Relaxed surfaces of GeS2 (P-3m1)

Miller indices refer to the conventional cell with roughly a = 3.4 Å, c = 6.0 Å. A slab's termination, or an adsorbate's site, needn't be the most stable one. Unless it was free, the lattice is the bulk crystal's, which may come from another functional.

A (0001) slab (3 Ge and 6 S atoms), relaxed in r2SCAN:
9
Lattice="3.4205 0 0 -1.7102 2.9622 0 0 0 29.0712" pbc="T T F"
S 1.71 0.987 6.971
Ge 0 0 8.347
S 0 1.975 9.723
S 1.71 0.987 13.159
Ge 0 0 14.536
S 0 1.975 15.912
S 1.71 0.987 19.348
Ge 0 0 20.724
S 0 1.975 22.1
